Relaxed surfaces of TiTe2 (P-3m1)

Miller indices refer to the conventional cell with roughly a = 3.8 Å, c = 6.5 Å. A slab's termination, or an adsorbate's site, needn't be the most stable one. Unless it was free, the lattice is the bulk crystal's, which may come from another functional.

A (0001) slab (4 Te and 2 Ti atoms), relaxed in RPBE:
6
Lattice="3.7496 0 0 -1.8748 3.2473 0 0 0 24.7002" pbc="T T F"
Te 1.875 1.082 5.853
Ti 0 0 7.62
Te 0 2.165 9.386
Te 1.875 1.082 15.314
Ti 0 0 17.08
Te 0 2.165 18.847

A (0001) slab with O added as an adsorbate (1 O, 12 Te and 6 Ti atoms), relaxed in RPBE with the first 12 atoms held:
19
Lattice="0 6.4945 0 -5.6244 3.2473 0 0 0 24.7002" pbc="T T F"
Te -1.875 1.082 4.603
Te -3.75 4.33 4.603
Te 0 4.33 4.603
Ti 0 0 6.37
Ti -1.875 3.247 6.37
Ti -3.75 6.495 6.37
Te -3.75 2.165 8.136
Te 0 2.165 8.136
Te -1.875 5.412 8.136
Te -1.875 1.082 14.064
Te -3.75 4.33 14.064
Te 0 4.33 14.064
Ti -1.899 3.199 15.737
Ti -3.804 6.498 15.737
Ti -5.537 3.298 16.06
O -0.953 5.944 17.311
Te -0.149 2.453 17.688
Te -3.574 8.386 17.688
Te -2.759 4.902 17.808

A (0001) slab with O added as an adsorbate (1 O, 12 Te and 6 Ti atoms), relaxed in RPBE with the first 12 atoms held:
19
Lattice="0 6.4945 0 -5.6244 3.2473 0 0 0 24.7002" pbc="T T F"
Te -1.875 1.082 4.603
Te -3.75 4.33 4.603
Te 0 4.33 4.603
Ti 0 0 6.37
Ti -1.875 3.247 6.37
Ti -3.75 6.495 6.37
Te -3.75 2.165 8.136
Te 0 2.165 8.136
Te -1.875 5.412 8.136
Te -1.875 1.082 14.064
Te -3.75 4.33 14.064
Te 0 4.33 14.064
Ti -1.875 3.247 15.743
Ti -3.75 6.495 15.743
Ti 0 0 16.029
Te -3.359 1.939 17.666
Te 0 2.616 17.666
Te -2.266 5.186 17.666
O 0 0 17.786

A (0001) slab with O added as an adsorbate (1 O, 12 Te and 6 Ti atoms), relaxed in RPBE with the first 12 atoms held:
19
Lattice="0 6.4945 0 -5.6244 3.2473 0 0 0 24.7002" pbc="T T F"
Te -1.875 1.082 4.603
Te -3.75 4.33 4.603
Te 0 4.33 4.603
Ti 0 0 6.37
Ti -1.875 3.247 6.37
Ti -3.75 6.495 6.37
Te -3.75 2.165 8.136
Te 0 2.165 8.136
Te -1.875 5.412 8.136
Te -1.875 1.082 14.064
Te -3.75 4.33 14.064
Te 0 4.33 14.064
Ti -1.893 3.251 15.742
Ti -3.762 6.508 15.742
Ti -0.029 0.017 16.017
Te -3.454 1.994 17.648
Te -2.263 5.177 17.665
Te -5.615 5.866 17.665
O -0.275 0.159 17.769

A (0001) slab with O added as an adsorbate (1 O, 12 Te and 6 Ti atoms), relaxed in RPBE with the first 12 atoms held:
19
Lattice="0 6.4945 0 -5.6244 3.2473 0 0 0 24.7002" pbc="T T F"
Te -1.875 1.082 4.603
Te -3.75 4.33 4.603
Te 0 4.33 4.603
Ti 0 0 6.37
Ti -1.875 3.247 6.37
Ti -3.75 6.495 6.37
Te -3.75 2.165 8.136
Te 0 2.165 8.136
Te -1.875 5.412 8.136
Te -1.875 1.082 14.064
Te -3.75 4.33 14.064
Te 0 4.33 14.064
Ti -0.257 0.148 16.005
Ti -1.875 2.951 16.005
Ti -3.493 6.643 16.005
O -1.875 1.082 16.768
Te -4.184 2.415 17.875
Te -1.875 4.911 17.875
Te -5.19 5.663 17.875

A (0001) slab (12 Te and 6 Ti atoms), relaxed in RPBE with the first 12 atoms held:
18
Lattice="0 6.4945 0 -5.6244 3.2473 0 0 0 24.7002" pbc="T T F"
Te -1.875 1.082 4.603
Te -3.75 4.33 4.603
Te 0 4.33 4.603
Ti 0 0 6.37
Ti -1.875 3.247 6.37
Ti -3.75 6.495 6.37
Te -3.75 2.165 8.136
Te 0 2.165 8.136
Te -1.875 5.412 8.136
Te -1.875 1.082 14.064
Te -3.75 4.33 14.064
Te 0 4.33 14.064
Ti -1.876 3.247 15.827
Ti -3.75 6.494 15.827
Ti -0.001 6.494 15.827
Te -0.003 2.163 17.589
Te -1.879 5.41 17.592
Te -3.753 8.658 17.589

A (0001) slab with CO added as an adsorbate (1 C, 1 O, 12 Te and 6 Ti atoms), relaxed in RPBE with the first 12 atoms held:
20
Lattice="0 6.4945 0 -5.6244 3.2473 0 0 0 24.7002" pbc="T T F"
Te -1.875 1.082 4.603
Te -3.75 4.33 4.603
Te 0 4.33 4.603
Ti 0 0 6.37
Ti -1.875 3.247 6.37
Ti -3.75 6.495 6.37
Te -3.75 2.165 8.136
Te 0 2.165 8.136
Te -1.875 5.412 8.136
Te -1.875 1.082 14.064
Te -3.75 4.33 14.064
Te 0 4.33 14.064
Ti 0 0 15.827
Ti -1.875 3.248 15.827
Ti -3.749 6.494 15.826
Te -3.749 2.164 17.589
Te 0 2.165 17.589
Te -1.875 5.412 17.59
O -3.783 4.475 22.052
C -4.618 3.705 22.15
